Relaxed structures from a DFT study of these cases:
- (diisopropylamino)silane adsorbed on a full inhibitor layer of butanethiol (bound by BuSH → C4H9S* + ½ H2; 5.7 per nm²) on bare Ru(0001)
- the reaction SiH3(NiPr2) → SiH2(NiPr2)* + H* (SiH3(NiPr2) = (diisopropylamino)silane) at a full inhibitor layer of butanethiol (bound by BuSH → C4H9S* + ½ H2; 5.7 per nm²) on bare Ru(0001)
- the reaction SiH3(NiPr2) → SiH3* + NiPr2* (SiH3(NiPr2) = (diisopropylamino)silane) at a full inhibitor layer of butanethiol (bound by BuSH → C4H9S* + ½ H2; 5.7 per nm²) on bare Ru(0001)
- the reaction [C4H9S]* + SiH3(NiPr2) → NiPr2* + [C4H9S]SiH3 (SiH3(NiPr2) = (diisopropylamino)silane) at a full inhibitor layer of butanethiol (bound by BuSH → C4H9S* + ½ H2; 5.7 per nm²) on bare Ru(0001)
- (diisopropylamino)silane adsorbed on a full inhibitor layer of butanethiol (bound by BuSH → C4H9S* + ½ H2; 5.7 per nm²), less one molecule per cell, on bare Ru(0001)
- the reaction SiH3(NiPr2) → SiH2(NiPr2)* + H* (SiH3(NiPr2) = (diisopropylamino)silane) at a full inhibitor layer of butanethiol (bound by BuSH → C4H9S* + ½ H2; 5.7 per nm²), less one molecule per cell, on bare Ru(0001)
- the reaction SiH3(NiPr2) → SiH3* + NiPr2* (SiH3(NiPr2) = (diisopropylamino)silane) at a full inhibitor layer of butanethiol (bound by BuSH → C4H9S* + ½ H2; 5.7 per nm²), less one molecule per cell, on bare Ru(0001)
- the reaction [C4H9S]* + SiH3(NiPr2) → NiPr2* + [C4H9S]SiH3 (SiH3(NiPr2) = (diisopropylamino)silane) at a full inhibitor layer of butanethiol (bound by BuSH → C4H9S* + ½ H2; 5.7 per nm²), less one molecule per cell, on bare Ru(0001)

They can include metastable forms and reference structures, such as a clean host or a free molecule. Learned potentials proposed many of the starting structures, and made any amorphous part.

A slab (C38H89NRu100S8Si), relaxed in r2SCAN+rVV10 with the first 50 atoms held:
237
Lattice="13.485 0 0 -6.7425 11.6784 0 0 0 32.5" pbc="T T F"
Ru 0 1.557 6
Ru 2.697 1.557 6
Ru 5.394 1.557 6
Ru 8.091 1.557 6
Ru 10.788 1.557 6
Ru -1.349 3.893 6
Ru 1.348 3.893 6
Ru 4.045 3.893 6
Ru 6.742 3.893 6
Ru 9.439 3.893 6
Ru -2.697 6.229 6
Ru 0 6.229 6
Ru 2.697 6.229 6
Ru 5.394 6.229 6
Ru 8.091 6.229 6
Ru -4.046 8.564 6
Ru -1.349 8.564 6
Ru 1.348 8.564 6
Ru 4.045 8.564 6
Ru 6.742 8.564 6
Ru -5.394 10.9 6
Ru -2.697 10.9 6
Ru 0 10.9 6
Ru 2.697 10.9 6
Ru 5.394 10.9 6
Ru 1.348 0.779 8.126
Ru 4.045 0.779 8.126
Ru 6.742 0.779 8.126
Ru 9.439 0.779 8.126
Ru 12.136 0.779 8.126
Ru 0 3.114 8.126
Ru 2.697 3.114 8.126
Ru 5.394 3.114 8.126
Ru 8.091 3.114 8.126
Ru 10.788 3.114 8.126
Ru -1.349 5.45 8.126
Ru 1.348 5.45 8.126
Ru 4.045 5.45 8.126
Ru 6.742 5.45 8.126
Ru 9.439 5.45 8.126
Ru -2.697 7.786 8.126
Ru 0 7.786 8.126
Ru 2.697 7.786 8.126
Ru 5.394 7.786 8.126
Ru 8.091 7.786 8.126
Ru -4.046 10.121 8.126
Ru -1.349 10.121 8.126
Ru 1.348 10.121 8.126
Ru 4.045 10.121 8.126
Ru 6.742 10.121 8.126
Ru 5.388 1.559 10.236
Ru 8.094 1.554 10.245
Ru 10.789 1.56 10.233
Ru -1.359 3.891 10.243
Ru 6.739 3.9 10.248
Ru -2.707 6.243 10.231
Ru -0.006 6.225 10.23
Ru 5.4 6.234 10.249
Ru -4.046 8.571 10.236
Ru 4.054 8.563 10.233
Ru -2.7 10.906 10.235
Ru 0.005 10.906 10.248
Ru 2.704 10.904 10.235
Ru 0.008 1.545 10.258
Ru 2.684 1.561 10.259
Ru 1.361 3.882 10.252
Ru 4.042 3.888 10.257
Ru 9.446 3.896 10.254
Ru 2.697 6.23 10.262
Ru 8.093 6.231 10.253
Ru -1.355 8.557 10.256
Ru 1.355 8.556 10.253
Ru 6.744 8.564 10.26
Ru -5.388 10.908 10.251
Ru 5.395 10.9 10.262
Ru 1.352 0.775 12.304
Ru 4.032 0.766 12.318
Ru 6.786 0.778 12.315
Ru 9.456 0.765 12.306
Ru 0.012 3.118 12.316
Ru 5.411 3.105 12.318
Ru 10.789 3.099 12.324
Ru 8.088 3.16 12.313
Ru -1.353 5.448 12.29
Ru 4.042 5.416 12.325
Ru 9.426 5.427 12.322
Ru 1.325 5.47 12.304
Ru 6.743 5.468 12.281
Ru -2.697 7.766 12.327
Ru 0.002 7.797 12.322
Ru 2.7 7.766 12.325
Ru 5.432 7.762 12.34
Ru 8.071 7.792 12.334
Ru -4.04 10.138 12.308
Ru -1.34 10.117 12.304
Ru 1.346 10.134 12.318
Ru 4.048 10.121 12.317
Ru 6.762 10.16 12.287
Ru 12.184 0.746 12.351
Ru 2.697 3.137 12.367
S 5.386 1.503 14.03
S 4.066 8.556 14.004
S 0.014 9.322 14.048
S 10.745 1.538 14.077
S -0.177 4.625 14.06
S -4.092 8.631 14.073
S 3.561 4.285 14.32
S 8.647 4.375 14.279
H 7.069 6.197 14.791
H -4.308 11.427 14.888
H -5.889 10.725 15.051
H 2.307 6.17 15.223
H 6.482 4.613 15.341
C 7.361 5.261 15.285
H 8.761 1.492 15.392
H -1.977 3.988 15.432
H 5.125 10.652 15.503
C 9.786 1.2 15.637
C 2.564 5.176 15.598
C -4.93 10.834 15.572
H 9.825 0.114 15.738
C 4.715 1.371 15.743
H 3.719 1.812 15.668
C -1.026 4.462 15.679
H 1.643 4.61 15.732
H -1.853 6.43 15.713
C -4.293 9.47 15.737
C 4.103 8.803 15.827
H 4.61 0.297 15.927
H 1.517 1.879 15.902
C 0.091 9.108 15.876
H -0.043 1.111 16.081
H 0.83 8.321 16.053
H 3.095 9.145 16.083
H 6.148 9.374 16.129
H -3.279 9.535 16.147
H -0.148 11.215 16.097
H -0.893 8.729 16.165
C 5.153 9.825 16.223
H -0.427 3.774 16.284
H 4.267 7.819 16.27
C -1.222 5.801 16.354
H -0.257 6.312 16.448
H -4.885 8.791 16.36
H 1.477 10.661 16.386
H 8.846 6.179 16.528
C 0.917 1.266 16.582
H 5.612 3.129 16.563
C 0.427 10.415 16.569
H 10.313 2.994 16.67
C 7.966 5.536 16.652
H 4.305 5.715 16.736
H 6.572 1.674 16.793
C 5.547 2.062 16.8
C 10.307 1.918 16.863
C 3.341 5.223 16.898
C -5.146 11.608 16.866
H 11.343 1.625 17.066
H 8.332 4.591 17.078
H 3.571 4.2 17.217
H 6.597 7.107 17.194
H 2.558 0.093 17.368
H 0.74 1.835 17.5
H -2.793 5.084 17.632
C 6.985 6.176 17.626
C 4.936 10.358 17.637
H -5.757 11.02 17.561
H 6.122 5.513 17.743
C -1.854 5.638 17.733
H 2.439 6.989 17.723
H 3.907 10.724 17.715
H -2.804 7.581 17.81
H 5.575 11.231 17.793
H 8.434 2.05 17.894
C 2.571 5.938 18.004
C 9.437 1.655 18.089
H 1.562 5.513 18.075
C 0.149 10.392 18.071
H 9.316 0.577 18.239
C 4.927 1.878 18.183
H 3.888 2.231 18.159
H -0.908 10.147 18.234
H 4.874 0.807 18.409
H -1.201 5.022 18.363
C -2.124 6.971 18.412
H -1.201 7.542 18.546
H 0.869 8.387 18.52
H 0.293 11.403 18.467
H 4.575 8.448 18.617
H 6.244 9.011 18.712
C 5.2 9.337 18.733
H 2.086 9.646 18.705
C 1.026 9.417 18.846
H 8.427 7.167 18.909
C 7.608 6.447 18.988
H 5.775 3.669 19.062
H -2.945 9.752 19.057
H 10.106 3.371 19.234
H -4.707 9.761 19.21
C 5.691 2.602 19.283
H 4.281 6.235 19.309
H 6.704 2.205 19.387
C 10.007 2.289 19.35
H 8.017 5.527 19.416
C 3.263 5.841 19.357
H -2.58 6.839 19.395
H 11 1.888 19.57
H -0.185 0.359 19.714
H 3.33 4.799 19.683
H 6.877 6.847 19.695
H 5.004 9.755 19.722
H 3.036 0.296 19.75
C -3.771 9.846 19.766
H 0.816 9.458 19.917
H 2.725 6.398 20.127
H 9.371 2.102 20.219
H 5.193 2.5 20.249
H 1.411 2.052 20.256
H -3.704 9.001 20.456
C -3.694 11.18 20.507
H -1.528 11.221 20.593
Si 0.706 0.863 20.805
H 7.17 9.129 21.204
C -2.379 11.309 21.274
N -4.858 11.43 21.367
H 4.42 0.597 21.777
H -0.183 1.267 21.923
H -2.279 10.524 22.028
C 7.113 9.626 22.174
H 6.223 10.262 22.177
H -4.264 9.767 22.443
C -5.115 10.455 22.437
H 6.975 8.866 22.946
C -5.168 11.128 23.805
H 0.735 0.146 23.862
H 2.492 0.01 23.991
H -5.293 10.386 24.597

A slab (C38H89NRu100S8Si), relaxed in r2SCAN+rVV10 with the first 50 atoms held:
237
Lattice="13.485 0 0 -6.7425 11.6784 0 0 0 32.5" pbc="T T F"
Ru 0 1.557 6
Ru 2.697 1.557 6
Ru 5.394 1.557 6
Ru 8.091 1.557 6
Ru 10.788 1.557 6
Ru -1.349 3.893 6
Ru 1.348 3.893 6
Ru 4.045 3.893 6
Ru 6.742 3.893 6
Ru 9.439 3.893 6
Ru -2.697 6.229 6
Ru 0 6.229 6
Ru 2.697 6.229 6
Ru 5.394 6.229 6
Ru 8.091 6.229 6
Ru -4.046 8.564 6
Ru -1.349 8.564 6
Ru 1.348 8.564 6
Ru 4.045 8.564 6
Ru 6.742 8.564 6
Ru -5.394 10.9 6
Ru -2.697 10.9 6
Ru 0 10.9 6
Ru 2.697 10.9 6
Ru 5.394 10.9 6
Ru 1.348 0.779 8.126
Ru 4.045 0.779 8.126
Ru 6.742 0.779 8.126
Ru 9.439 0.779 8.126
Ru 12.136 0.779 8.126
Ru 0 3.114 8.126
Ru 2.697 3.114 8.126
Ru 5.394 3.114 8.126
Ru 8.091 3.114 8.126
Ru 10.788 3.114 8.126
Ru -1.349 5.45 8.126
Ru 1.348 5.45 8.126
Ru 4.045 5.45 8.126
Ru 6.742 5.45 8.126
Ru 9.439 5.45 8.126
Ru -2.697 7.786 8.126
Ru 0 7.786 8.126
Ru 2.697 7.786 8.126
Ru 5.394 7.786 8.126
Ru 8.091 7.786 8.126
Ru -4.046 10.121 8.126
Ru -1.349 10.121 8.126
Ru 1.348 10.121 8.126
Ru 4.045 10.121 8.126
Ru 6.742 10.121 8.126
Ru 0.025 1.57 10.226
Ru 2.694 1.569 10.239
Ru 5.407 1.565 10.248
Ru 8.1 1.565 10.229
Ru 10.78 1.579 10.227
Ru 4.05 3.895 10.243
Ru -2.695 6.233 10.249
Ru -0.003 6.214 10.229
Ru 5.396 6.246 10.227
Ru 8.086 6.234 10.236
Ru -4.041 8.569 10.227
Ru -1.346 8.555 10.236
Ru 1.347 8.557 10.239
Ru 4.048 8.565 10.228
Ru 6.744 8.569 10.238
Ru 0.011 10.914 10.246
Ru 2.708 10.893 10.234
Ru 5.4 10.882 10.239
Ru -1.338 3.869 10.288
Ru 1.341 3.865 10.276
Ru 6.747 3.887 10.251
Ru 9.429 3.888 10.279
Ru 2.684 6.223 10.253
Ru -5.388 10.916 10.271
Ru -2.702 10.904 10.263
Ru 12.073 0.723 12.293
Ru 4.083 0.784 12.345
Ru 6.738 0.788 12.308
Ru 9.419 0.79 12.277
Ru 5.401 3.113 12.311
Ru 10.788 3.108 12.324
Ru -1.338 5.453 12.318
Ru 1.341 5.485 12.297
Ru 4.049 5.452 12.303
Ru 6.76 5.472 12.284
Ru 9.462 5.468 12.299
Ru -2.68 7.762 12.306
Ru 0.01 7.813 12.299
Ru 2.68 7.751 12.305
Ru 5.419 7.775 12.312
Ru 8.092 7.806 12.303
Ru -1.329 10.109 12.289
Ru 1.342 10.112 12.307
Ru 4.044 10.115 12.314
Ru 6.74 10.127 12.283
Ru 1.376 0.758 12.393
Ru 2.753 3.18 12.371
Ru -4.045 10.121 12.361
Ru -0.051 3.147 12.616
Ru 8.118 3.15 12.583
H 2.695 0.032 13.392
H 1.504 2.382 13.378
H 11.773 0.594 13.92
S -4.016 8.462 14.032
S 4.03 8.473 13.993
Si -0.111 1.165 14.119
S 0.088 9.285 14.102
S 5.458 1.287 14.157
S 9.42 2.058 14.176
S 7.868 4.888 14.18
S 3.69 4.241 14.261
S -0.382 4.744 14.279
H 4.645 10.752 15.16
H -2.519 4.411 15.374
H 1.526 7.915 15.385
H 1.944 1.588 15.506
H 2.232 5.788 15.472
H -2.047 11.161 15.546
H 7.578 1.648 15.647
H 5.944 4.808 15.585
C 0.551 8.343 15.625
C 5.457 0.252 15.69
H 8.766 0.35 15.698
H 10.891 0.659 15.695
C 8.639 1.434 15.743
H 1.814 4.104 15.745
C -1.486 4.276 15.702
C 2.65 4.803 15.691
H 9.193 6.86 15.712
H -0.164 7.521 15.696
H 6.126 8.975 15.668
H -4.738 10.822 15.703
H -0.315 11.438 15.714
N 0.004 0.943 15.839
H 6.963 3.404 15.835
C 6.972 4.49 15.761
C -4.248 7.95 15.777
C 4.144 8.194 15.815
H -1.305 3.211 15.871
H 3.669 7.23 15.993
H 6.051 7.269 15.992
C 4.596 11.408 16.027
H 8.25 8.322 16.06
C 1.389 1.115 16.329
C 5.592 8.225 16.264
H 3.542 8.975 16.281
H -2.204 8.065 16.426
C -4.681 11.456 16.592
C 5.949 11.674 16.643
H 1.241 10.06 16.717
H 6.493 10.727 16.66
H -1.475 6.119 16.822
C -3.189 8.413 16.753
H -3.143 9.503 16.764
H 3.931 10.959 16.766
H -3.636 11.619 16.831
C 5.223 1.095 16.928
H 4.253 1.596 16.853
H 10.341 2.035 16.925
C -1.142 5.083 16.942
H 4.31 5.476 16.892
C 0.584 9.195 16.876
H 5.961 1.902 16.982
C 9.252 2.039 16.993
C 3.477 4.771 16.969
H 8.683 5.032 16.957
C 7.592 5.134 16.989
H 7.401 6.21 16.992
H 8.971 3.089 17.066
H 3.945 3.785 17.062
H -0.053 5.126 17.055
H -0.414 9.594 17.079
H 0.783 2.871 17.433
H -5.123 10.929 17.443
C 1.498 2.054 17.529
H 2.499 2.479 17.571
H 2.054 7.975 17.814
C 5.768 8.532 17.751
H 5.399 9.539 17.949
H 6.841 8.557 17.977
H 9.122 0.239 18.147
C 12.514 0.442 18.101
H 10.638 4.545 18.149
H 1.682 4.585 18.135
C 1.078 8.394 18.073
H -2.117 11.08 18.113
C 5.295 0.26 18.203
H 12.294 1.507 18.156
H -1.523 3.416 18.232
C -1.755 4.484 18.205
C 2.65 5.081 18.218
H 2.426 6.147 18.247
H -3.373 6.803 18.168
H 0.416 7.535 18.234
C -3.509 7.889 18.154
H 7.733 1.282 18.315
C 8.825 1.288 18.251
H 7.298 3.461 18.313
C 7.066 4.529 18.289
H 5.974 4.587 18.304
H -0.444 11.516 18.294
H -4.571 8.056 18.361
H 1.322 1.556 18.482
H 5.373 6.544 18.508
H 3.985 7.621 18.579
H 4.936 11.583 18.553
H -0.093 0.245 18.713
C 5.069 7.572 18.695
H -1.614 8.474 19.039
H 1.928 10.019 19.23
C -2.683 8.536 19.256
H 3.907 1.383 19.427
C 1.209 9.205 19.355
H -2.936 9.593 19.363
C 4.947 1.048 19.457
H 10.491 1.845 19.53
C 9.4 1.861 19.539
H 3.495 3.58 19.532
C 3.3 4.654 19.528
C -1.254 5.136 19.486
H 8.737 5.13 19.538
C 7.646 5.21 19.522
H -1.453 6.208 19.492
H 7.402 6.274 19.539
H 5.577 1.937 19.553
H -0.174 5.001 19.592
H 0.256 9.651 19.648
H 9.088 2.896 19.685
H 4.25 5.161 19.701
H 5.297 7.806 19.738
H -2.858 8.055 20.22
H 1.554 8.582 20.183
H 5.078 0.446 20.359
H 9.065 1.288 20.407
H -1.733 4.702 20.367
H 7.266 4.763 20.444
H 2.651 4.877 20.377
